Relaxed point defects in Gd4Sb3 (I-43d)

Each is one defect in a periodic cell, named by the atoms that it adds and removes. Nearby atoms may have rearranged, and its site needn't be the most stable one. Unless it was free, the lattice is the bulk crystal's, which may come from another functional.

One Gd vacancy (Gd31Sb24, net moment 238 μB), relaxed in r2SCAN+rVV10:
55
Lattice="9.2653 9.2653 0 0 -9.2653 9.2653 9.2653 0 -9.2653" pbc="T T T"
Gd 15.55 7.602 -7.625
Sb 15.05 4.617 -6.941
Gd 12.224 2.959 -6.307
Sb 9.246 2.375 -5.699
Gd 9.956 -0.589 -5.535
Gd 17.855 5.316 -5.312
Sb 6.981 -1.143 -4.645
Sb 11.59 5.784 -4.648
Gd 13.228 -0.685 -3.934
Gd 14.59 5.324 -3.941
Gd 13.218 8.589 -3.949
Sb 13.882 2.324 -3.481
Gd 16.867 1.641 -2.981
Gd 7.639 1.652 -2.978
Gd 10.903 3.012 -2.971
Sb 10.411 -0.009 -2.39
Sb 8.122 -4.645 -2.285
Sb 8.107 4.657 -2.307
Gd 10.906 6.284 -1.663
Gd 10.917 -2.978 -1.626
Gd 7.627 -1.638 -1.638
Sb 13.922 -2.307 -1.158
Sb 4.62 -2.285 -1.143
Gd 13.211 0.675 -0.669
Gd 5.332 3.963 -0.685
Gd 14.582 3.953 -0.676
Gd 3.731 0.691 -0.589
Sb 11.64 -5.699 -0.019
Sb 6.876 1.145 -0.009
Sb 16.226 1.122 0.022
Sb 11.587 3.464 0.009
Gd 9.913 0.648 0.648
Gd 8.676 -5.535 0.691
Gd 8.596 3.945 0.675
Sb 9.256 -2.39 1.145
Sb 9.288 6.96 1.122
Gd 12.278 -2.971 1.637
Gd 2.994 -3.008 1.654
Gd 6.287 -1.626 1.652
Sb 5.809 -4.629 2.306
Sb 12.729 0.009 2.322
Sb 3.566 -0.019 2.375
Gd 6.258 -7.611 2.994
Gd 6.294 1.637 3.012
Gd 12.27 3.004 3.004
Sb 9.275 2.322 3.464
Gd 9.941 -0.669 3.945
Gd 8.58 -3.934 3.963
Sb 2.306 -3.456 4.636
Sb 6.959 -1.158 4.657
Gd 5.306 -3.96 5.306
Sb 4.636 -6.96 5.809
Gd 1.654 -6.271 6.258
Sb 10.387 0.022 6.96
Gd 7.66 -1.606 7.66

One Sb vacancy (Gd32Sb23, net moment 249 μB), relaxed in r2SCAN+rVV10:
55
Lattice="9.2653 9.2653 0 0 -9.2653 9.2653 9.2653 0 -9.2653" pbc="T T T"
Gd 9.863 0.689 -8.608
Gd 15.531 7.64 -7.64
Sb 15.06 4.635 -6.949
Gd 12.324 2.824 -6.296
Sb 9.28 2.306 -5.807
Gd 9.863 -0.689 -5.29
Gd 17.832 5.312 -5.306
Sb 6.908 -1.166 -4.62
Sb 11.581 5.762 -4.636
Gd 13.156 -0.653 -4.125
Gd 14.564 5.3 -3.949
Gd 13.195 8.596 -3.905
Sb 13.912 2.296 -3.5
Gd 7.639 1.641 -2.993
Gd 16.913 1.643 -2.995
Gd 10.921 2.989 -3.008
Sb 8.107 -4.633 -2.316
Sb 10.42 0 -2.314
Sb 8.107 4.633 -2.316
Gd 10.915 -3 -1.649
Gd 7.648 -1.643 -1.637
Gd 10.921 6.276 -1.624
Sb 13.898 -2.313 -1.187
Sb 4.646 -2.296 -1.133
Gd 13.195 0.669 -0.728
Gd 5.293 3.941 -0.673
Gd 14.564 3.965 -0.683
Gd 3.89 0.653 -0.507
Sb 11.568 -5.816 0.02
Sb 6.934 1.142 0.01
Sb 16.174 1.166 -0.013
Sb 11.581 3.503 0.003
Gd 8.567 -5.312 0.673
Gd 9.948 0.691 0.691
Gd 8.576 3.956 0.675
Sb 9.306 -2.329 1.151
Sb 9.28 6.959 1.175
Gd 12.285 -3.044 1.647
Gd 6.351 -1.659 1.627
Gd 3.059 -2.824 1.664
Sb 5.795 -4.635 2.317
Sb 12.74 0 2.316
Gd 6.266 -7.64 3.007
Gd 6.351 1.659 3.005
Gd 12.285 3.044 2.985
Sb 9.306 2.329 3.482
Gd 9.948 -0.691 3.942
Gd 8.576 -3.956 3.957
Sb 2.303 -3.449 4.613
Sb 6.934 -1.142 4.623
Gd 5.293 -3.941 5.306
Sb 4.633 -6.952 5.82
Gd 1.65 -6.266 6.282
Sb 10.42 0 6.947
Gd 7.639 -1.641 7.625
